Relaxed structures from a DFT study of these cases:
- butanethiol adsorbed on α-cristobalite SiO2(101) with 4.9 OCH3 per nm²
- the reaction OMe* + BuSH → SBu* + MeOH (BuSH = butanethiol) on α-cristobalite SiO2(101) with 4.9 OCH3 per nm²
- the reaction BuSH → SBu* + H* (by S-H scission, opening one of the surface's Si-O bonds; BuSH = butanethiol) on α-cristobalite SiO2(101) with 4.9 OCH3 per nm²

They can include metastable forms and reference structures, such as a clean host or a free molecule. Learned potentials proposed many of the starting structures, and made any amorphous part.

A slab (C12H42O64SSi32), relaxed in r2SCAN+rVV10 with the first 40 atoms held:
151
Lattice="12.8567 0 0 -2.0524 12.6918 0 0 0 30" pbc="T T F"
H 7.08 2.814 6
H 3.353 5.987 6
H -0.375 9.16 6
H 8.755 12.333 6
H 1.73 0.184 6.474
H 10.859 3.357 6.474
H 7.132 6.53 6.474
H 3.405 9.703 6.474
O 5.86 1.102 7.332
O 2.133 4.275 7.332
O 11.262 7.448 7.332
O 7.535 10.621 7.332
Si 6.589 2.542 7.355
Si 2.862 5.715 7.355
Si -0.866 8.888 7.355
Si 8.264 12.061 7.355
Si 2.254 0.294 7.843
O 9.266 0.518 7.774
Si 11.383 3.467 7.843
O 5.539 3.691 7.774
Si 7.656 6.64 7.843
O 1.812 6.864 7.774
Si 3.929 9.813 7.843
O 10.942 10.037 7.774
O 0 2.816 7.898
O 9.129 5.989 7.898
O 5.402 9.162 7.898
O 1.675 12.335 7.898
Si 5.232 0.017 8.345
O 2.383 1.84 8.29
Si 1.505 3.19 8.345
O 11.512 5.013 8.29
Si 10.634 6.363 8.345
O 7.785 8.186 8.29
Si 6.907 9.536 8.345
O 4.058 11.358 8.29
O 7.806 2.577 8.414
O 4.078 5.75 8.414
O 0.351 8.923 8.414
O 9.48 12.096 8.414
Si 9.105 1.718 8.843
Si 5.375 4.891 8.842
Si 1.651 8.065 8.848
Si 10.776 11.238 8.843
O 10.406 2.675 8.865
O 6.679 5.846 8.866
O 2.952 9.022 8.865
O -0.773 12.189 8.867
O 5.269 0.642 9.837
O 1.544 3.835 9.827
O 10.669 7.002 9.828
O 6.93 10.164 9.838
O 8.914 1.107 10.321
O 5.169 4.27 10.316
O 1.47 7.478 10.341
O 10.548 10.646 10.326
Si 4.73 0.356 11.33
O 0.246 2.096 11.253
Si 0.986 3.533 11.31
O 9.338 5.305 11.292
Si 10.112 6.723 11.315
O 5.634 8.457 11.32
Si 6.388 9.886 11.335
O 1.945 11.605 11.316
O 9.089 7.892 11.742
Si 9.543 1.282 11.8
O 3.683 1.503 11.761
Si 5.804 4.417 11.793
O -0.056 4.679 11.753
Si 2.07 7.615 11.837
O -0.209 10.114 11.834
Si -1.677 10.789 11.804
O 5.349 11.041 11.776
O 11.008 0.612 11.885
O 7.272 3.751 11.857
O 3.55 6.979 11.932
O 9.69 2.841 12.189
O 5.95 5.973 12.196
O -1.516 12.336 12.243
Si 12.524 1.008 12.295
Si 8.778 4.17 12.289
Si 5.08 7.327 12.332
O 2.169 9.166 12.295
Si 1.284 10.519 12.303
O 5.942 0.396 12.396
O 2.203 3.562 12.373
O 11.332 6.744 12.371
O 7.607 9.933 12.394
O 8.555 0.538 12.833
Si 3.503 2.719 12.817
O 4.826 3.655 12.828
Si -0.236 5.885 12.822
O 1.089 6.817 12.839
Si 8.9 9.077 12.83
Si 5.212 12.261 12.834
O 10.219 10.024 12.853
O -0.233 1.679 13.762
O 8.842 4.771 13.79
O 5.22 7.897 13.837
O 1.271 11.188 13.782
H 3.875 10.103 14.169
O 3.229 2.207 14.326
O -0.527 5.37 14.323
O 8.635 8.517 14.321
O 5.116 11.775 14.369
H 9.765 6.78 14.547
H 0.729 3.76 14.731
H 6.475 6.488 14.718
H -0.429 10.461 14.743
H 4.366 0.527 14.769
H 9.668 3.205 14.892
C 0.65 10.565 14.899
C 4.276 10.774 14.929
H 10.461 12.652 14.945
C 0.026 0.989 14.978
C 8.871 3.948 14.955
C 5.649 7.156 14.973
C 9.594 7.738 15.037
C 4.22 1.552 15.116
H 5.174 2.086 15.074
H 7.915 3.433 15.091
C 0.456 4.734 15.138
H 10.545 8.273 15.125
H 1.079 9.576 15.09
H 1.101 0.98 15.171
H 1.354 5.354 15.218
H 8.031 12.212 15.317
H 4.82 6.571 15.383
H 3.453 11.248 15.467
H 4.871 10.185 15.628
H 5.995 7.868 15.722
H 12.371 1.522 15.78
H 9.053 4.593 15.814
H 9.917 10.645 15.801
H 0.816 11.198 15.772
H 7.83 0.657 15.907
H 9.195 7.562 16.036
H 3.868 1.541 16.148
H 0.025 4.603 16.13
H 7.054 11.115 16.291
C 7.681 12.007 16.331
S 8.728 0.726 16.904
C 9.688 10.588 16.871
H 9.084 9.684 16.99
H 11.528 0.002 17.295
C 8.851 11.795 17.277
H -1.307 9.584 17.378
H -1.245 11.344 17.522
C 10.976 10.466 17.671
H 8.481 11.659 18.299
H 10.771 10.389 18.742

A slab (C8H32O64Si32), relaxed in r2SCAN+rVV10 with the first 40 atoms held:
136
Lattice="12.8567 0 0 -2.0524 12.6918 0 0 0 30" pbc="T T F"
H 7.08 2.814 6
H 3.353 5.987 6
H -0.375 9.16 6
H 8.755 12.333 6
H 1.73 0.184 6.474
H 10.859 3.357 6.474
H 7.132 6.53 6.474
H 3.405 9.703 6.474
O 5.86 1.102 7.332
O 2.133 4.275 7.332
O 11.262 7.448 7.332
O 7.535 10.621 7.332
Si 6.589 2.542 7.355
Si 2.862 5.715 7.355
Si -0.866 8.888 7.355
Si 8.264 12.061 7.355
Si 2.254 0.294 7.843
O 9.266 0.518 7.774
Si 11.383 3.467 7.843
O 5.539 3.691 7.774
Si 7.656 6.64 7.843
O 1.812 6.864 7.774
Si 3.929 9.813 7.843
O 10.942 10.037 7.774
O 0 2.816 7.898
O 9.129 5.989 7.898
O 5.402 9.162 7.898
O 1.675 12.335 7.898
Si 5.232 0.017 8.345
O 2.383 1.84 8.29
Si 1.505 3.19 8.345
O 11.512 5.013 8.29
Si 10.634 6.363 8.345
O 7.785 8.186 8.29
Si 6.907 9.536 8.345
O 4.058 11.358 8.29
O 7.806 2.577 8.414
O 4.078 5.75 8.414
O 0.351 8.923 8.414
O 9.48 12.096 8.414
Si 9.106 1.719 8.843
Si 5.375 4.89 8.842
Si 1.65 8.065 8.846
Si 10.776 11.237 8.841
O 10.407 2.677 8.865
O 6.679 5.845 8.866
O 2.952 9.022 8.865
O -0.774 12.189 8.867
O 5.273 0.643 9.837
O 1.539 3.83 9.828
O 10.676 7 9.83
O 6.923 10.169 9.835
O 8.923 1.117 10.326
O 5.167 4.269 10.316
O 1.47 7.47 10.336
O 10.549 10.632 10.318
Si 4.74 0.374 11.336
O 0.25 2.123 11.312
Si 0.996 3.556 11.322
O 9.363 5.309 11.308
Si 10.124 6.733 11.322
O 5.638 8.473 11.337
Si 6.393 9.902 11.338
O 1.937 11.633 11.334
O 9.094 7.898 11.739
Si 9.551 1.291 11.806
O 3.7 1.53 11.763
O 7.279 3.752 11.842
Si 5.811 4.423 11.788
O -0.04 4.713 11.753
Si 2.084 7.622 11.824
O -0.194 10.105 11.811
Si -1.661 10.782 11.788
O 5.358 11.057 11.787
O 11.018 0.623 11.888
O 3.559 6.973 11.915
O 9.694 2.85 12.206
O 5.965 5.981 12.179
O -1.497 12.334 12.204
Si 12.535 0.997 12.314
Si 8.778 4.177 12.291
Si 5.085 7.327 12.328
O 2.199 9.177 12.257
Si 1.294 10.516 12.293
O 5.952 0.408 12.401
O 2.225 3.601 12.37
O 11.339 6.764 12.387
O 7.624 9.948 12.38
O 8.562 0.553 12.837
Si 3.513 2.743 12.82
O 4.843 3.672 12.84
Si -0.221 5.912 12.827
O 1.1 6.851 12.843
Si 8.912 9.089 12.824
O 10.241 10.022 12.845
Si 5.222 12.275 12.851
O -0.217 1.584 13.818
O 8.802 4.788 13.791
O 5.206 7.865 13.848
O 1.263 11.135 13.795
H 3.899 10.109 14.158
O 3.22 2.228 14.324
O -0.485 5.387 14.331
O 8.638 8.542 14.316
O 5.125 11.79 14.383
H 4.25 0.477 14.75
H 0.715 3.737 14.739
H 6.566 6.562 14.728
H 9.755 6.838 14.744
H -0.332 10.188 14.74
H 1.033 0.333 14.901
H 7.41 3.757 14.941
C 8.478 4.002 14.932
C 0.732 10.397 14.889
C 4.294 10.776 14.926
C 0.041 0.786 14.967
H 5.166 1.975 15.04
H 9.057 3.075 14.95
C 5.63 7.077 14.954
H 1.266 9.451 15.022
H 12.144 0.002 15.084
C 4.178 1.509 15.098
C 0.525 4.746 15.109
H 1.457 5.317 15.086
C 9.619 7.862 15.097
H 10.581 8.381 15.06
H 4.864 6.342 15.221
H 3.463 11.235 15.467
H 4.892 10.182 15.618
H 0.006 1.443 15.837
H 8.716 4.588 15.82
H 5.793 7.749 15.796
H 0.849 11.002 15.789
H 3.842 1.521 16.135
H 0.166 4.694 16.136
H 9.266 7.849 16.129

A slab (C8H32O64Si32), relaxed in r2SCAN+rVV10 with the first 40 atoms held:
136
Lattice="12.8567 0 0 -2.0524 12.6918 0 0 0 30" pbc="T T F"
H 7.08 2.814 6
H 3.353 5.987 6
H -0.375 9.16 6
H 8.755 12.333 6
H 1.73 0.184 6.474
H 10.859 3.357 6.474
H 7.132 6.53 6.474
H 3.405 9.703 6.474
O 5.86 1.102 7.332
O 2.133 4.275 7.332
O 11.262 7.448 7.332
O 7.535 10.621 7.332
Si 6.589 2.542 7.355
Si 2.862 5.715 7.355
Si -0.866 8.888 7.355
Si 8.264 12.061 7.355
Si 2.254 0.294 7.843
O 9.266 0.518 7.774
Si 11.383 3.467 7.843
O 5.539 3.691 7.774
Si 7.656 6.64 7.843
O 1.812 6.864 7.774
Si 3.929 9.813 7.843
O 10.942 10.037 7.774
O 0 2.816 7.898
O 9.129 5.989 7.898
O 5.402 9.162 7.898
O 1.675 12.335 7.898
Si 5.232 0.017 8.345
O 2.383 1.84 8.29
Si 1.505 3.19 8.345
O 11.512 5.013 8.29
Si 10.634 6.363 8.345
O 7.785 8.186 8.29
Si 6.907 9.536 8.345
O 4.058 11.358 8.29
O 7.806 2.577 8.414
O 4.078 5.75 8.414
O 0.351 8.923 8.414
O 9.48 12.096 8.414
Si 9.105 1.719 8.843
Si 5.375 4.89 8.842
Si 1.65 8.064 8.846
Si 10.776 11.237 8.841
O 10.407 2.676 8.865
O 6.678 5.846 8.866
O 2.952 9.021 8.865
O -0.775 12.19 8.867
O 5.274 0.642 9.837
O 1.538 3.83 9.829
O 10.676 7.002 9.828
O 6.925 10.165 9.838
O 8.919 1.117 10.325
O 5.17 4.269 10.317
O 1.464 7.472 10.336
O 10.552 10.632 10.318
Si 4.738 0.373 11.335
O 0.245 2.123 11.308
Si 0.993 3.555 11.322
O 9.356 5.314 11.304
Si 10.121 6.736 11.319
O 5.628 8.479 11.344
Si 6.391 9.904 11.34
O 1.937 11.631 11.33
O 9.093 7.904 11.733
Si 9.548 1.294 11.803
O 3.697 1.531 11.756
Si 5.81 4.426 11.791
O -0.041 4.711 11.754
Si 2.079 7.62 11.824
O -0.195 10.108 11.82
Si -1.662 10.784 11.79
O 5.363 11.066 11.783
O 11.013 0.62 11.885
O 7.279 3.758 11.852
O 3.552 6.968 11.907
O 9.697 2.854 12.199
O 5.959 5.985 12.181
O -1.501 12.337 12.204
Si 12.528 0.998 12.309
Si 8.781 4.181 12.291
Si 5.074 7.328 12.327
O 2.197 9.175 12.26
Si 1.296 10.518 12.296
O 5.947 0.408 12.405
O 2.22 3.593 12.373
O 11.336 6.767 12.382
O 7.618 9.944 12.389
O 8.557 0.564 12.839
Si 3.511 2.739 12.819
O 4.838 3.673 12.839
Si -0.227 5.912 12.827
O 1.096 6.848 12.845
Si 8.911 9.089 12.825
O 10.236 10.028 12.845
Si 5.221 12.279 12.851
O -0.227 1.587 13.814
O 8.825 4.792 13.791
O 1.276 11.143 13.795
O 5.181 7.86 13.851
H 3.879 10.127 14.143
O 3.226 2.219 14.323
O -0.505 5.39 14.329
O 8.65 8.535 14.317
O 5.129 11.79 14.382
H 0.634 3.696 14.73
H 9.77 6.835 14.747
H 4.325 0.515 14.77
H -0.323 10.222 14.759
H 0.973 0.322 14.935
H 9.238 3.1 14.933
C 8.61 3.995 14.949
H 6.595 6.733 14.869
C 0.746 10.412 14.895
C 4.31 10.763 14.918
C -0.022 0.773 14.963
H 7.56 3.695 15.023
H 4.917 6.141 15.005
C 5.548 7.033 14.951
H 10.609 8.378 15.021
H 1.264 9.456 15.02
H 10.026 12.676 15.031
C 4.201 1.545 15.112
H 5.168 2.054 15.067
C 0.48 4.709 15.105
H 1.433 5.246 15.089
C 9.646 7.864 15.088
H 3.504 11.21 15.504
H 4.927 10.139 15.566
H -0.1 1.414 15.841
H 8.87 4.596 15.82
H 0.886 11.013 15.794
H 5.414 7.616 15.862
H 3.849 1.545 16.144
H 0.115 4.664 16.131
H 9.315 7.868 16.127

A slab (C12H42O64SSi32), relaxed in r2SCAN+rVV10 with the first 40 atoms held:
151
Lattice="12.8567 0 0 -2.0524 12.6918 0 0 0 30" pbc="T T F"
H 7.08 2.814 6
H 3.353 5.987 6
H -0.375 9.16 6
H 8.755 12.333 6
H 1.73 0.184 6.474
H 10.859 3.357 6.474
H 7.132 6.53 6.474
H 3.405 9.703 6.474
O 5.86 1.102 7.332
O 2.133 4.275 7.332
O 11.262 7.448 7.332
O 7.535 10.621 7.332
Si 6.589 2.542 7.355
Si 2.862 5.715 7.355
Si -0.866 8.888 7.355
Si 8.264 12.061 7.355
Si 2.254 0.294 7.843
O 9.266 0.518 7.774
Si 11.383 3.467 7.843
O 5.539 3.691 7.774
Si 7.656 6.64 7.843
O 1.812 6.864 7.774
Si 3.929 9.813 7.843
O 10.942 10.037 7.774
O 0 2.816 7.898
O 9.129 5.989 7.898
O 5.402 9.162 7.898
O 1.675 12.335 7.898
Si 5.232 0.017 8.345
O 2.383 1.84 8.29
Si 1.505 3.19 8.345
O 11.512 5.013 8.29
Si 10.634 6.363 8.345
O 7.785 8.186 8.29
Si 6.907 9.536 8.345
O 4.058 11.358 8.29
O 7.806 2.577 8.414
O 4.078 5.75 8.414
O 0.351 8.923 8.414
O 9.48 12.096 8.414
Si 9.105 1.719 8.84
Si 5.373 4.89 8.841
Si 1.649 8.058 8.85
Si 10.767 11.237 8.839
O 10.387 2.698 8.85
O 6.679 5.845 8.865
O 2.948 9.024 8.866
O -0.776 12.184 8.872
O 1.564 3.87 9.808
O 10.698 7.003 9.828
O 6.963 10.176 9.836
O 5.282 0.601 9.863
O 8.988 1.119 10.334
O 5.172 4.274 10.32
O 1.486 7.417 10.325
O 10.467 10.632 10.305
O 11.533 1.218 11.125
O 9.658 5.116 11.283
Si 10.252 6.612 11.326
O 5.592 8.55 11.321
Si 6.467 9.905 11.347
Si 4.739 0.364 11.367
Si 1.321 3.6 11.374
O 1.846 11.674 11.37
Si 9.987 1.278 11.6
O 1.042 2.03 11.577
O 7.417 3.827 11.626
Si 5.949 4.475 11.724
O -0.246 10.085 11.689
O 3.858 1.631 11.813
Si 2.101 7.6 11.812
O 9.141 7.658 11.841
Si -1.723 10.721 11.765
O 0.115 4.536 11.9
O 3.598 7.014 11.918
O 5.583 11.154 11.854
O 6.042 6.045 12.077
Si -0.096 1.072 12.174
O 2.64 3.935 12.249
Si 8.885 4.082 12.246
O 2.093 9.16 12.205
O 9.657 2.678 12.343
O 11.499 6.691 12.344
Si 5.126 7.36 12.301
Si 1.204 10.5 12.268
O -1.61 12.247 12.274
O 7.68 9.75 12.39
O 5.91 0.238 12.49
O 9.909 0.064 12.655
Si 3.738 2.895 12.819
Si 8.959 8.908 12.85
O 10.267 9.864 12.822
O 5.152 3.684 12.891
Si -0.109 5.821 12.869
O 1.202 6.766 12.862
Si 4.733 11.714 13.102
H 9.222 0.148 13.345
O 12.405 1.605 13.661
O 8.804 4.754 13.721
O 3.92 10.452 13.683
O 5.315 7.826 13.844
O 1.046 11.076 13.781
O 3.288 2.452 14.307
O -0.433 5.371 14.387
O 8.712 8.429 14.377
H 9.806 6.675 14.64
H 0.189 9.359 14.62
H 10.125 12.455 14.604
H 3.92 0.509 14.692
H 0.61 3.589 14.673
H 6.699 6.516 14.673
C 0.213 10.447 14.747
H -0.808 10.831 14.677
C 12.051 0.832 14.792
H 7.388 3.681 14.808
H 7.774 11.324 14.789
S 5.737 12.598 14.77
C 8.43 4.014 14.877
C 5.71 6.932 14.879
H 2.802 9.314 14.932
H 6.394 10.249 14.932
H 9.075 3.141 15.007
H 4.99 6.116 14.994
C 3.537 10.116 15
H 11.006 1.02 15.054
C 4.032 1.521 15.089
H 5.095 1.783 15.115
C 0.492 4.575 15.128
C 9.691 7.665 15.083
H 10.66 8.173 15.083
H 1.47 5.062 15.185
C 6.816 11.189 15.291
H 3.096 10.969 15.52
H -0.166 1.125 15.629
H 4.398 9.749 15.562
H 8.537 4.67 15.742
H 0.609 10.675 15.739
H 5.752 7.501 15.809
H 9.584 10.487 15.847
H 3.638 1.554 16.106
H 0.093 4.458 16.135
H 9.349 7.563 16.114
C 6.965 11.191 16.803
H 7.735 9.183 16.878
C 9.426 10.519 16.926
H 7.268 12.191 17.137
C 7.988 10.165 17.291
H 5.989 10.996 17.256
H 9.681 11.522 17.28
H 10.13 9.818 17.378
H 7.9 10.082 18.378

A slab (C8H32O64Si32), relaxed in r2SCAN+rVV10 with the first 40 atoms held:
136
Lattice="12.8567 0 0 -2.0524 12.6918 0 0 0 30" pbc="T T F"
H 7.08 2.814 6
H 3.353 5.987 6
H -0.375 9.16 6
H 8.755 12.333 6
H 1.73 0.184 6.474
H 10.859 3.357 6.474
H 7.132 6.53 6.474
H 3.405 9.703 6.474
O 5.86 1.102 7.332
O 2.133 4.275 7.332
O 11.262 7.448 7.332
O 7.535 10.621 7.332
Si 6.589 2.542 7.355
Si 2.862 5.715 7.355
Si -0.866 8.888 7.355
Si 8.264 12.061 7.355
Si 2.254 0.294 7.843
O 9.266 0.518 7.774
Si 11.383 3.467 7.843
O 5.539 3.691 7.774
Si 7.656 6.64 7.843
O 1.812 6.864 7.774
Si 3.929 9.813 7.843
O 10.942 10.037 7.774
O 0 2.816 7.898
O 9.129 5.989 7.898
O 5.402 9.162 7.898
O 1.675 12.335 7.898
Si 5.232 0.017 8.345
O 2.383 1.84 8.29
Si 1.505 3.19 8.345
O 11.512 5.013 8.29
Si 10.634 6.363 8.345
O 7.785 8.186 8.29
Si 6.907 9.536 8.345
O 4.058 11.358 8.29
O 7.806 2.577 8.414
O 4.078 5.75 8.414
O 0.351 8.923 8.414
O 9.48 12.096 8.414
Si 9.104 1.718 8.845
Si 5.377 4.892 8.844
Si 1.65 8.064 8.844
Si 10.779 11.238 8.845
O 10.407 2.674 8.865
O 6.679 5.848 8.865
O 2.952 9.021 8.865
O -0.775 12.194 8.865
O 5.261 0.652 9.831
O 1.533 3.826 9.831
O 10.661 7.001 9.829
O 6.935 10.172 9.83
O 8.91 1.116 10.328
O 5.182 4.288 10.327
O 1.455 7.462 10.328
O 10.584 10.639 10.33
Si 4.692 0.407 11.32
O 0.193 2.157 11.319
Si 0.965 3.577 11.32
O 9.322 5.334 11.32
Si 10.094 6.753 11.318
O 5.593 8.509 11.325
Si 6.367 9.927 11.32
O 1.865 11.681 11.322
O 3.673 1.589 11.722
O -0.055 4.757 11.728
O 9.073 7.931 11.726
O 5.348 11.109 11.723
Si 9.52 1.293 11.814
Si 5.794 4.465 11.813
Si 2.066 7.638 11.814
Si -1.663 10.811 11.818
O 10.985 0.623 11.914
O 7.26 3.797 11.914
O 3.532 6.971 11.916
O -0.197 10.144 11.917
O 9.67 2.855 12.201
O 5.943 6.027 12.197
O 2.212 9.199 12.202
O -1.517 12.372 12.211
Si 12.5 1.023 12.324
Si 8.775 4.195 12.322
Si 5.048 7.367 12.325
Si 1.319 10.541 12.324
O 5.903 0.445 12.389
O 2.177 3.615 12.389
O 11.309 6.793 12.383
O 7.58 9.966 12.386
O 8.522 0.553 12.845
Si 3.484 2.772 12.814
O 4.796 3.724 12.844
Si -0.245 5.946 12.813
O 1.071 6.893 12.845
Si 8.883 9.117 12.815
O 10.198 10.065 12.848
Si 5.157 12.293 12.814
O -0.259 1.615 13.829
O 8.88 4.778 13.83
O 5.156 7.943 13.835
O 1.425 11.123 13.831
O 3.212 2.22 14.308
O -0.528 5.403 14.308
O 8.6 8.566 14.307
O 4.886 11.742 14.309
H 4.364 0.541 14.736
H 9.827 6.928 14.697
H 6.036 10.064 14.74
H 0.633 3.734 14.751
H 6.432 6.654 14.847
H 10.154 3.492 14.851
H 2.682 9.859 14.896
H 1.043 0.46 14.956
C 0.008 0.81 14.973
H 5.16 2.102 15.046
C 9.18 3.973 14.966
C 5.456 7.13 14.966
C 1.689 10.308 14.969
H 6.836 11.625 15.043
H 10.14 12.64 15.021
C 4.21 1.562 15.089
H 8.414 3.208 15.12
C 0.456 4.75 15.109
H 1.4 5.302 15.099
H 4.692 6.361 15.112
C 9.585 7.911 15.104
H 0.94 9.516 15.07
C 5.884 11.086 15.09
H 10.499 8.51 15.165
H 9.207 4.629 15.836
H 5.48 7.779 15.842
H -0.147 1.429 15.856
H 1.649 10.948 15.85
H 3.86 1.542 16.121
H 0.077 4.715 16.13
H 9.17 7.794 16.105
H 5.537 11.071 16.123

A slab (C11H38O63SSi32), relaxed in r2SCAN+rVV10 with the first 40 atoms held:
145
Lattice="12.8567 0 0 -2.0524 12.6918 0 0 0 30" pbc="T T F"
H 7.08 2.814 6
H 3.353 5.987 6
H -0.375 9.16 6
H 8.755 12.333 6
H 1.73 0.184 6.474
H 10.859 3.357 6.474
H 7.132 6.53 6.474
H 3.405 9.703 6.474
O 5.86 1.102 7.332
O 2.133 4.275 7.332
O 11.262 7.448 7.332
O 7.535 10.621 7.332
Si 6.589 2.542 7.355
Si 2.862 5.715 7.355
Si -0.866 8.888 7.355
Si 8.264 12.061 7.355
Si 2.254 0.294 7.843
O 9.266 0.518 7.774
Si 11.383 3.467 7.843
O 5.539 3.691 7.774
Si 7.656 6.64 7.843
O 1.812 6.864 7.774
Si 3.929 9.813 7.843
O 10.942 10.037 7.774
O 0 2.816 7.898
O 9.129 5.989 7.898
O 5.402 9.162 7.898
O 1.675 12.335 7.898
Si 5.232 0.017 8.345
O 2.383 1.84 8.29
Si 1.505 3.19 8.345
O 11.512 5.013 8.29
Si 10.634 6.363 8.345
O 7.785 8.186 8.29
Si 6.907 9.536 8.345
O 4.058 11.358 8.29
O 7.806 2.577 8.414
O 4.078 5.75 8.414
O 0.351 8.923 8.414
O 9.48 12.096 8.414
Si 9.104 1.718 8.845
Si 5.377 4.891 8.847
Si 1.648 8.065 8.843
Si 10.778 11.237 8.845
O 10.407 2.674 8.865
O 6.679 5.849 8.865
O 2.953 9.019 8.866
O -0.776 12.193 8.866
O 5.26 0.656 9.829
O 1.541 3.822 9.83
O 10.664 6.997 9.833
O 6.929 10.178 9.828
O 8.909 1.115 10.328
O 5.191 4.295 10.334
O 1.443 7.466 10.327
O 10.582 10.631 10.327
Si 4.694 0.4 11.317
O 0.199 2.148 11.318
Si 0.972 3.566 11.316
O 9.325 5.331 11.321
Si 10.102 6.747 11.326
O 5.625 8.494 11.328
Si 6.375 9.925 11.321
O 1.882 11.666 11.313
O 3.665 1.57 11.726
O -0.049 4.748 11.713
O 9.091 7.934 11.739
O 5.345 11.092 11.742
Si 9.522 1.289 11.813
Si 5.793 4.463 11.826
Si 2.064 7.632 11.808
Si -1.655 10.801 11.81
O 10.988 0.619 11.908
O 7.262 3.804 11.935
O 3.53 6.962 11.883
O -0.187 10.136 11.899
O 9.668 2.849 12.204
O 5.923 6.021 12.234
O 2.215 9.189 12.213
O -1.512 12.362 12.2
Si 12.504 1.011 12.319
Si 8.783 4.196 12.331
Si 5.037 7.368 12.318
Si 1.325 10.535 12.319
O 5.91 0.448 12.379
O 2.181 3.608 12.386
O 11.318 6.772 12.392
O 7.6 9.978 12.375
O 8.528 0.541 12.842
Si 3.482 2.757 12.816
O 4.798 3.703 12.845
Si -0.233 5.925 12.81
O 1.078 6.881 12.845
Si 8.891 9.117 12.834
Si 5.156 12.292 12.817
O 10.218 10.052 12.85
O -0.249 1.592 13.828
O 8.914 4.788 13.831
O 5.093 7.99 13.813
O 1.414 11.128 13.823
O 3.203 2.21 14.31
O -0.485 5.357 14.303
O 4.868 11.764 14.316
H 4.388 0.553 14.738
H 0.668 3.665 14.67
H 10.152 6.736 14.833
S 8.463 8.459 14.784
H 5.92 10.035 14.776
H 0.983 0.29 14.876
H 10.094 3.488 14.938
H 10.874 8.352 14.896
C 0.009 0.775 14.966
C 9.121 3.984 14.986
C 0.528 4.678 15.048
H 1.48 5.216 14.997
H 5.511 6.315 14.973
C 4.882 7.209 14.982
H 1.184 9.387 14.957
H 2.8 10.14 15.003
C 1.727 10.336 14.966
H 6.826 11.548 15.013
H 12.09 0.013 15.09
C 4.196 1.562 15.105
H 5.131 2.129 15.101
H 8.335 3.231 15.092
H 3.83 6.915 15.065
C 5.844 11.075 15.097
C 10.071 7.725 15.284
H 0.012 1.424 15.842
H -0.027 7.504 15.847
H 5.153 7.819 15.843
H 9.098 4.643 15.855
H 1.432 10.9 15.852
H 3.816 1.511 16.126
H 0.201 4.638 16.087
H 5.521 11.111 16.138
C 10.119 7.637 16.802
H 11.321 5.861 16.911
C -0.188 7.539 16.926
H 9.214 7.134 17.158
H -0.169 8.587 17.239
H 10.101 8.647 17.225
C 11.348 6.882 17.306
H 0.656 7.034 17.399
H 11.28 6.799 18.395
